Relaxed point defects in Mg2ZnTe3 (Cc)

Each is one defect in a periodic cell, named by the atoms that it adds and removes. Nearby atoms may have rearranged, and its site needn't be the most stable one. Unless it was free, the lattice is the bulk crystal's, which may come from another functional.

Sb in place of one Te atom (Mg16SbTe23Zn8, charge +1), relaxed in r2SCAN+rVV10:
48
Lattice="-6.4091 6.7219 7.28 -6.4091 -6.7219 7.28 9.065 6.7219 7.2962" pbc="T T T"
Mg -1.091 -1.088 3.681
Mg -1.246 3.392 3.679
Te -2.623 1.09 4.419
Te 1.373 3.208 4.539
Zn 4.608 5.72 7.045
Mg -2.776 -3.53 7.209
Mg -2.477 0.914 7.184
Mg 1.298 3.287 7.299
Mg -6.19 3.395 7.279
Zn -2.527 5.476 7.307
Te -3.975 -1.215 8.126
Te 3.977 3.477 8.117
Te -3.606 3.219 8.153
Te -0.022 5.572 8.161
Te -6.702 6.056 8.241
Te 0.072 0.988 8.27
Sb -4.032 7.314 8.428
Mg -3.823 -1.186 10.897
Zn -7.671 1.07 10.943
Zn 0.051 1.157 10.903
Mg -3.796 3.324 10.918
Mg 3.966 3.52 10.871
Mg 0.044 5.594 10.923
Zn -3.871 7.68 11.04
Zn 3.903 7.806 10.985
Mg 0.026 10.036 10.979
Te 2.601 1.221 11.632
Te -8.887 3.306 11.724
Te -1.16 -1.021 11.846
Te -5.166 1.073 11.796
Te -1.177 3.273 11.811
Te -1.342 7.803 11.832
Te 2.671 9.999 11.82
Te -8.914 -1.051 11.93
Te 2.64 5.717 11.94
Te -5.005 5.546 12.101
Mg 2.78 1.787 14.274
Mg -5.168 1.15 14.564
Mg -1.245 3.371 14.554
Zn 2.598 5.845 14.602
Mg -1.225 7.803 14.586
Zn -5.143 5.515 14.729
Te -6.549 3.364 15.492
Te 1.328 3.7 15.495
Te -2.612 5.568 15.511
Te -2.529 1.114 15.576
Te 1.389 7.962 15.579
Mg -2.449 5.592 18.27

Sb in place of one Te atom (Mg16SbTe23Zn8, charge +3), loosely relaxed in r2SCAN+rVV10:
48
Lattice="-6.4091 6.7219 7.28 -6.4091 -6.7219 7.28 9.065 6.7219 7.2962" pbc="T T T"
Mg -1.099 3.05 3.519
Mg -1.22 -1.149 3.821
Te 1.452 3.283 4.537
Te -2.643 1.037 4.593
Zn -2.461 5.809 6.933
Mg -2.457 -2.66 7.21
Mg -2.628 1.443 7.331
Mg -6.343 3.27 7.256
Mg 1.175 3.431 7.319
Zn 5.062 5.538 7.506
Te -3.781 3.837 8.125
Te -0.098 5.744 8.116
Te 3.793 3.384 8.217
Te -4.009 -0.786 8.264
Te -0.005 1.068 8.277
Te 7.567 5.295 8.394
Zn -7.364 0.784 10.777
Zn -0.531 1.105 10.784
Mg -3.698 3.489 10.877
Mg 0.136 5.577 10.861
Zn 3.944 7.756 10.947
Mg -3.658 -1.113 11.013
Mg 3.994 3.367 10.954
Mg 0.108 10.102 10.966
Te -8.629 -1.317 11.647
Zn -3.722 7.787 11.704
Te -4.988 1.189 11.777
Te -8.814 2.872 11.845
Te 2.726 9.922 11.808
Te -1.113 3.331 11.907
Te 2.731 5.616 11.894
Te -1.181 7.805 11.868
Te -1.043 -1.063 12.083
Te -5.049 5.617 12.061
Te 3.203 0.975 12.3
Sb -10.115 1.484 14.129
Mg 1.356 0.925 14.346
Mg -5.025 1.18 14.536
Zn 2.635 5.631 14.513
Mg -1.276 3.471 14.71
Zn -5.161 5.585 14.733
Mg -1.218 7.864 14.651
Te 1.424 3.421 15.381
Te -6.419 3.413 15.49
Te 1.411 7.738 15.498
Te -2.431 1.073 15.582
Te -2.668 5.686 15.555
Mg -2.232 5.374 18.253

Sb in place of one Te atom (Mg16SbTe23Zn8, charge +2, atomic moments summing to 0.5 μB), relaxed in r2SCAN+rVV10:
48
Lattice="-6.4091 6.7219 7.28 -6.4091 -6.7219 7.28 9.065 6.7219 7.2962" pbc="T T T"
Mg -1.152 -1.055 3.637
Mg -1.157 3.237 3.603
Te -2.613 1.094 4.501
Te 1.429 3.282 4.559
Zn -2.671 5.558 7.12
Mg -2.587 -3.193 7.159
Mg -2.555 1.153 7.263
Mg -6.374 3.283 7.259
Mg 1.211 3.466 7.346
Zn 5.105 5.6 7.412
Te -3.938 -1.054 8.174
Te 3.848 3.439 8.218
Te -3.784 3.452 8.171
Te 7.64 5.473 8.191
Te -0.205 5.705 8.151
Te 0.063 1.07 8.264
Zn -0.493 1.067 10.775
Mg -3.728 -1.129 10.932
Zn -7.507 1.045 10.903
Mg -3.71 3.412 10.934
Mg 0.13 5.577 10.884
Zn 3.945 7.77 10.936
Mg 4.165 3.504 10.964
Te -8.679 3.283 11.712
Zn -3.682 7.814 11.677
Te -8.688 -1.147 11.785
Te -5.036 1.139 11.801
Te 2.746 9.952 11.806
Te -1.094 3.297 11.89
Te 2.715 5.653 11.909
Te -1.146 7.847 11.869
Te -1.137 -1.09 12.002
Te -4.999 5.649 11.987
Te 3.311 1.085 12.204
Mg 1.84 1.16 14.491
Zn 2.663 5.708 14.539
Sb -10.479 1.07 14.561
Mg -5.111 1.144 14.56
Mg -1.333 3.401 14.673
Zn -5.159 5.582 14.667
Mg -1.204 7.879 14.661
Te -6.42 3.427 15.462
Te 1.325 3.596 15.456
Te -2.66 5.67 15.513
Te -2.502 1.045 15.569
Te 1.409 7.773 15.564
Mg -6.269 3.414 18.206
Mg -2.24 5.414 18.229

Sb in place of one Te atom (Mg32SbTe47Zn16, charge -1), relaxed in r2SCAN+rVV10:
96
Lattice="5.0811 0 -14.568 -15.474 0 -0.0162 -7.737 13.4438 -0.0081" pbc="T T T"
Mg -10.349 1.129 -14.566
Mg -6.535 3.286 -14.558
Mg 1.208 3.324 -14.562
Zn -10.377 5.63 -14.556
Mg -14.261 7.861 -14.576
Mg -6.52 7.857 -14.573
Mg -10.393 10.045 -14.565
Mg -2.624 10.061 -14.555
Zn -6.521 12.362 -14.56
Mg -2.684 1.118 -14.549
Zn -2.644 5.653 -14.549
Zn -14.312 12.479 -14.517
Te -11.652 3.467 -13.718
Te -3.875 3.485 -13.706
Te -7.868 5.615 -13.721
Te -0.135 5.595 -13.707
Te -15.473 10.174 -13.726
Te -7.758 10.182 -13.709
Te -11.746 12.287 -13.72
Te -4.028 12.309 -13.72
Te -0.052 1.036 -13.587
Sb -7.801 1.078 -13.616
Te -11.646 7.751 -13.597
Te -3.907 7.773 -13.588
Zn -7.785 1.078 -11.064
Mg -11.621 3.396 -10.951
Mg -15.538 10.149 -10.966
Mg -11.671 12.334 -10.954
Mg -3.883 12.317 -10.953
Zn -0.046 1.073 -10.921
Mg -3.933 3.369 -10.934
Mg -7.805 5.561 -10.949
Mg -0.049 5.592 -10.935
Zn -11.658 7.797 -10.934
Zn -3.917 7.799 -10.924
Mg -7.785 10.12 -10.94
Te 2.466 1.127 -10.072
Te -1.287 3.259 -10.059
Te -9.143 7.847 -10.083
Te -1.403 7.854 -10.072
Te -12.898 9.98 -10.074
Te -5.151 9.989 -10.067
Te -5.29 1.126 -10.043
Te -9.019 3.25 -10.039
Te -12.912 5.675 -9.956
Te -5.18 5.68 -9.952
Te -16.772 12.42 -9.945
Te -9.047 12.401 -9.95
Mg -12.918 1.126 -7.309
Mg -5.2 1.13 -7.297
Mg -9.064 3.324 -7.293
Mg -1.316 3.315 -7.287
Zn -12.921 5.643 -7.294
Zn -5.19 5.647 -7.289
Mg -16.796 7.852 -7.315
Mg -9.057 7.854 -7.31
Mg -12.93 10.047 -7.303
Mg -5.18 10.05 -7.294
Zn -16.803 12.366 -7.308
Zn -9.053 12.375 -7.288
Te -14.157 3.461 -6.423
Te -6.428 3.471 -6.405
Te -10.415 5.605 -6.428
Te -2.679 5.588 -6.422
Te -18.025 10.176 -6.428
Te -10.291 10.188 -6.426
Te -14.296 12.31 -6.423
Te -6.547 12.312 -6.419
Te -10.312 1.036 -6.296
Te -2.591 1.038 -6.297
Te -14.185 7.755 -6.307
Te -6.446 7.764 -6.301
Mg -10.327 5.594 -3.655
Mg -18.073 10.126 -3.655
Zn -10.348 1.063 -3.63
Zn -2.586 1.075 -3.635
Mg -14.18 3.377 -3.636
Mg -6.473 3.399 -3.632
Mg -2.586 5.582 -3.641
Zn -14.195 7.79 -3.639
Zn -6.453 7.804 -3.632
Mg -10.323 10.13 -3.647
Mg -14.213 12.307 -3.648
Mg -6.432 12.329 -3.631
Te -7.829 1.126 -2.772
Te -0.093 1.126 -2.78
Te -11.546 3.273 -2.789
Te -3.838 3.253 -2.772
Te -3.943 7.841 -2.776
Te -11.682 7.857 -2.788
Te -15.441 9.965 -2.777
Te -7.69 9.988 -2.774
Te -15.449 5.673 -2.661
Te -7.718 5.696 -2.65
Te -19.309 12.388 -2.657
Te -11.599 12.41 -2.662

Sb in place of one Te atom (Mg32SbTe47Zn16, atomic moments summing to 0.5 μB), relaxed in r2SCAN+rVV10:
96
Lattice="5.0811 0 -14.568 -15.474 0 -0.0162 -7.737 13.4438 -0.0081" pbc="T T T"
Mg -2.66 1.133 -14.568
Mg 1.186 3.331 -14.567
Zn -2.694 5.625 -14.564
Zn -10.419 5.673 -14.569
Mg -14.281 7.844 -14.586
Mg -10.322 10.029 -14.578
Mg -2.628 10.069 -14.567
Zn -14.163 12.41 -14.554
Zn -6.462 12.388 -14.564
Te -3.989 3.435 -13.715
Te -11.678 3.521 -13.686
Te -7.913 5.596 -13.693
Te -0.189 5.585 -13.704
Te -15.469 10.205 -13.717
Te -7.694 10.192 -13.7
Te -11.669 12.28 -13.704
Te -3.937 12.381 -13.721
Te -0.04 1.034 -13.58
Te -11.663 7.787 -13.595
Te -3.9 7.769 -13.583
Sb -7.836 0.903 -13.531
Zn -7.767 1.065 -10.941
Zn -0.051 1.071 -10.915
Mg -11.645 3.398 -10.912
Mg -3.953 3.388 -10.935
Mg -7.808 5.577 -10.904
Mg -0.062 5.585 -10.929
Zn -11.662 7.804 -10.932
Zn -3.92 7.799 -10.916
Mg -15.528 10.13 -10.944
Mg -7.772 10.127 -10.93
Mg -11.658 12.316 -10.929
Mg -3.891 12.329 -10.937
Te 2.459 1.126 -10.058
Te -1.313 3.254 -10.082
Te -9.15 7.861 -10.08
Te -1.409 7.852 -10.069
Te -12.9 9.983 -10.064
Te -5.139 9.995 -10.063
Te -5.274 1.123 -10.022
Te -9.023 3.246 -10.032
Te -12.919 5.69 -9.96
Te -5.185 5.686 -9.942
Te -16.774 12.4 -9.915
Te -9.041 12.402 -9.939
Mg -12.923 1.125 -7.299
Mg -5.2 1.135 -7.259
Mg -9.064 3.326 -7.271
Mg -1.34 3.321 -7.309
Zn -12.93 5.658 -7.299
Zn -5.193 5.655 -7.276
Mg -16.796 7.846 -7.309
Mg -9.064 7.866 -7.304
Mg -12.93 10.053 -7.293
Mg -5.188 10.05 -7.288
Zn -16.788 12.342 -7.266
Zn -9.053 12.373 -7.278
Te -14.174 3.468 -6.472
Te -6.432 3.477 -6.409
Te -10.424 5.604 -6.437
Te -2.683 5.59 -6.423
Te -18.035 10.165 -6.419
Te -10.298 10.193 -6.422
Te -14.283 12.312 -6.402
Te -6.545 12.313 -6.412
Te -10.313 1.028 -6.301
Te -2.582 1.041 -6.298
Te -14.187 7.764 -6.309
Te -6.456 7.766 -6.299
Mg -14.23 3.404 -3.708
Mg -10.339 5.588 -3.665
Mg -10.323 10.118 -3.652
Zn -10.323 1.045 -3.646
Zn -2.596 1.075 -3.642
Mg -6.46 3.398 -3.641
Mg -2.596 5.583 -3.648
Zn -14.197 7.792 -3.647
Zn -6.467 7.794 -3.633
Mg -18.059 10.102 -3.649
Mg -14.193 12.307 -3.627
Mg -6.44 12.309 -3.632
Te -7.819 1.13 -2.777
Te -0.088 1.135 -2.811
Te -11.597 3.239 -2.838
Te -3.832 3.254 -2.769
Te -11.687 7.844 -2.787
Te -3.96 7.836 -2.778
Te -15.427 9.967 -2.778
Te -7.695 9.979 -2.77
Te -15.46 5.68 -2.666
Te -7.736 5.675 -2.657
Te -19.299 12.382 -2.667
Te -11.572 12.404 -2.654
Mg -15.464 1.276 -0.069
Mg -11.694 3.36 -0.096
Mg -11.586 7.846 -0.013
